Relaxed surfaces of Y9Ni2Fe4 (P-1)

Miller indices refer to the conventional cell with roughly a = 7.2 Å, b = 7.6 Å, c = 7.3 Å, alpha = 72.6°, beta = 73.3°, gamma = 74.9°. A slab's termination, or an adsorbate's site, needn't be the most stable one. Unless it was free, the lattice is the bulk crystal's, which may come from another functional.

A (001) slab (16 Fe, 8 Ni and 36 Y atoms), relaxed in r2SCAN:
60
Lattice="8.9868 0 0 0.5932 11.7147 0 0 0 27.5411" pbc="T T F"
Y 6.902 5.818 7.939
Y 2.705 11.676 7.939
Ni 8.399 0.433 7.993
Ni 4.203 6.291 7.993
Y 3.894 3.597 8.225
Y 8.684 9.454 8.225
Y 9.13 2.956 8.879
Y 4.934 8.814 8.879
Y 5.817 0.716 9.237
Y 1.621 6.573 9.237
Fe 6.447 3.572 9.681
Fe 2.25 9.429 9.681
Fe 2.617 1.84 10.026
Fe 7.407 7.698 10.026
Y 0.025 0.018 10.549
Y 4.815 5.875 10.549
Fe 2.221 4.05 10.552
Fe 7.011 9.907 10.552
Fe 7.357 2.285 11.321
Fe 3.16 8.142 11.321
Y 8.049 5.173 11.522
Y 3.852 11.03 11.522
Y 4.586 2.838 11.887
Y 9.376 8.696 11.887
Y 1.102 2.36 12.651
Y 5.892 8.217 12.651
Y 2.497 5.729 13.095
Y 7.288 11.587 13.095
Ni 5.556 5.32 13.205
Ni 1.359 11.177 13.205
Ni 3.874 3.714 14.337
Ni 8.664 9.571 14.337
Y 6.932 3.304 14.447
Y 2.736 9.161 14.447
Y 3.538 0.816 14.891
Y 8.328 6.674 14.891
Y 0.054 0.338 15.654
Y 4.844 6.195 15.654
Y 1.381 3.861 16.019
Y 6.171 9.718 16.019
Fe 6.269 0.891 16.221
Fe 2.073 6.748 16.221
Y 4.615 3.159 16.992
Fe 7.209 4.984 16.989
Y 9.405 9.016 16.992
Fe 3.012 10.841 16.989
Fe 2.023 1.336 17.515
Fe 6.813 7.193 17.515
Fe 2.983 5.462 17.861
Fe 7.773 11.319 17.861
Y 7.809 2.46 18.304
Y 3.612 8.317 18.304
Y 4.496 0.22 18.662
Y 9.286 6.077 18.662
Y 5.535 5.437 19.316
Y 1.339 11.294 19.316
Ni 5.227 2.743 19.548
Ni 1.031 8.6 19.548
Y 2.528 3.215 19.602
Y 7.318 9.073 19.602

A (111) slab (16 Fe, 8 Ni and 36 Y atoms, net moment 1.8 μB), relaxed in r2SCAN:
60
Lattice="8.9868 0 0 0.2927 14.9315 0 0 0 25.9016" pbc="T T F"
Y 4.646 7.51 7.685
Y 3.14 0.666 8.894
Y 3.482 4.327 8.945
Y 7.908 8.206 8.874
Y 8.248 11.962 8.904
Y 6.739 2.474 8.98
Y 2.305 9.848 9.115
Ni 5.351 9.53 9.313
Fe 6.202 5.709 9.375
Fe 2.178 6.931 9.364
Y 4.747 12.255 9.447
Fe 6.558 14.441 9.388
Ni 0.914 2.443 9.499
Y 9.023 4.983 9.631
Fe 2.038 12.991 9.566
Y 8.853 0.108 10.737
Y 4.443 7.565 11
Fe 7.024 13.048 11.137
Fe 2.412 5.527 11.195
Fe 7.197 6.771 11.244
Fe 2.909 14.293 11.247
Ni 8.064 2.726 11.271
Ni 3.739 10.227 11.312
Y 6.756 10.1 11.672
Y 5.27 0.613 11.84
Y 2.147 2.616 11.794
Y 0.904 7.962 11.835
Y 5.643 4.244 11.852
Y 1.248 11.721 11.882
Y 4.493 12.465 12.861
Y 8.833 4.949 13.041
Y 3.091 5.693 14.02
Y 7.683 13.17 14.049
Y 7.763 1.869 14.062
Y 3.435 9.452 14.067
Y 2.192 14.797 14.108
Y 6.57 7.313 14.23
Ni 0.6 7.186 14.589
Ni 5.262 14.687 14.63
Fe 1.43 3.121 14.655
Fe 6.129 10.642 14.658
Fe 1.927 11.887 14.707
Fe 6.302 4.366 14.764
Y 8.883 9.849 14.902
Y 4.181 2.374 15.165
Fe 2.301 4.423 16.335
Y 4.303 12.431 16.271
Ni 3.132 0.039 16.403
Fe 6.768 2.972 16.514
Y 8.579 5.158 16.454
Fe 2.162 10.483 16.537
Fe 7.124 11.705 16.527
Ni 7.975 7.884 16.588
Y 2.034 7.565 16.786
Y 6.295 0.007 16.922
Y 0.906 1.816 17.008
Y 5.079 5.452 16.998
Y 5.418 9.207 17.028
Y 0.857 13.087 16.957
Y 8.68 9.903 18.216

A (100) slab (16 Fe, 8 Ni and 36 Y atoms), relaxed in r2SCAN:
60
Lattice="7.2705 0 0 -2.7525 14.4429 0 0 0 27.8227" pbc="T T F"
Fe 2.3 6.486 7.762
Fe 4.559 13.707 7.762
Y 6.099 1.91 8.153
Y 1.087 9.131 8.153
Y 2.432 0.894 8.428
Y 4.691 8.116 8.428
Y -0.221 5.459 9.109
Y 2.038 12.681 9.109
Y 3.489 4.244 9.435
Y -1.522 11.465 9.435
Fe 0.915 2.915 9.781
Fe 3.174 10.136 9.781
Ni 4.507 0.95 10.142
Ni -0.505 8.171 10.142
Y 2.259 7.186 10.555
Y 4.518 14.408 10.555
Ni 5.008 6.288 10.696
Ni -0.004 13.509 10.696
Fe 1.328 4.384 11.428
Fe 3.587 11.605 11.428
Y 6.039 2.977 11.664
Y 1.027 10.199 11.664
Y 2.497 1.785 11.897
Y 4.756 9.006 11.897
Y -0.325 6.432 12.746
Y 1.934 13.653 12.746
Y 3.552 5.25 13.134
Y -1.46 12.472 13.134
Fe -0.009 0.774 13.418
Fe 2.25 7.995 13.418
Fe 2.082 0.545 14.405
Fe 4.341 7.767 14.405
Y 0.78 3.29 14.688
Y 3.039 10.511 14.688
Y 4.657 2.108 15.077
Y -0.354 9.33 15.077
Y 1.835 6.755 15.926
Y 4.094 13.977 15.926
Y 5.564 5.563 16.158
Y 0.552 12.784 16.158
Fe 3.005 4.156 16.394
Fe -2.007 11.377 16.394
Ni 6.595 2.252 17.126
Ni 1.584 9.474 17.126
Y 2.073 1.354 17.267
Y 4.332 8.575 17.267
Ni 4.837 0.369 17.681
Ni -0.175 7.59 17.681
Fe 3.417 5.625 18.042
Fe -1.595 12.847 18.042
Y 0.843 4.296 18.388
Y 3.102 11.518 18.388
Y 4.553 3.081 18.713
Y -0.458 10.302 18.713
Y 6.912 0.424 19.394
Y 1.9 7.646 19.394
Y 5.504 6.63 19.67
Y 0.493 13.852 19.67
Fe 2.033 2.054 20.061
Fe 4.292 9.276 20.061

A (010) slab (16 Fe, 8 Ni and 36 Y atoms), relaxed in r2SCAN:
60
Lattice="7.2705 0 0 -3.124 13.8019 0 0 0 28.395" pbc="T T F"
Fe 0.641 5.2 7.905
Fe 2.714 12.101 7.905
Y 3.783 0.204 8.164
Y -1.414 7.105 8.164
Y 5.744 3.488 8.366
Y 0.547 10.389 8.366
Y 0.175 0.285 9.093
Y 2.249 7.186 9.093
Y 2.319 3.434 9.554
Y 4.393 10.335 9.554
Ni 4.306 5.47 9.821
Ni -0.892 12.371 9.821
Fe 4.966 1.613 10.378
Fe -0.232 8.514 10.378
Y -0.143 5.545 10.721
Y 1.93 12.446 10.721
Fe -0.189 2.523 10.816
Fe 1.884 9.424 10.816
Ni 2.549 5.62 11.589
Ni -2.648 12.521 11.589
Y 2.432 0.673 11.827
Y 4.505 7.574 11.827
Y 4.592 3.84 12.139
Y -0.606 10.741 12.139
Y 6.288 0.814 13.085
Y 1.091 7.715 13.085
Y 1.042 3.801 13.348
Y 3.115 10.702 13.348
Fe -1.121 5.831 13.668
Fe 0.953 12.732 13.668
Fe 5.761 3.832 14.727
Fe 0.564 10.733 14.727
Y 3.599 5.861 15.047
Y -1.599 12.762 15.047
Y 3.549 1.947 15.31
Y -1.648 8.848 15.31
Y 0.049 5.823 16.256
Y 2.122 12.723 16.256
Y 0.135 2.088 16.568
Y 2.208 8.989 16.568
Ni 2.091 4.042 16.806
Ni 4.165 10.943 16.806
Fe 2.756 0.238 17.579
Fe 4.829 7.139 17.579
Y 4.783 4.118 17.674
Y -0.414 11.019 17.674
Fe 4.872 1.148 18.017
Fe -0.326 8.049 18.017
Ni 0.335 4.192 18.574
Ni 2.408 11.093 18.574
Y 2.321 6.229 18.841
Y -2.877 13.13 18.841
Y 2.391 2.477 19.302
Y 4.465 9.378 19.302
Y -1.104 6.174 20.029
Y 0.969 13.075 20.029
Y 6.054 2.558 20.231
Y 0.857 9.459 20.231
Fe 3.999 4.463 20.49
Fe -1.198 11.364 20.49
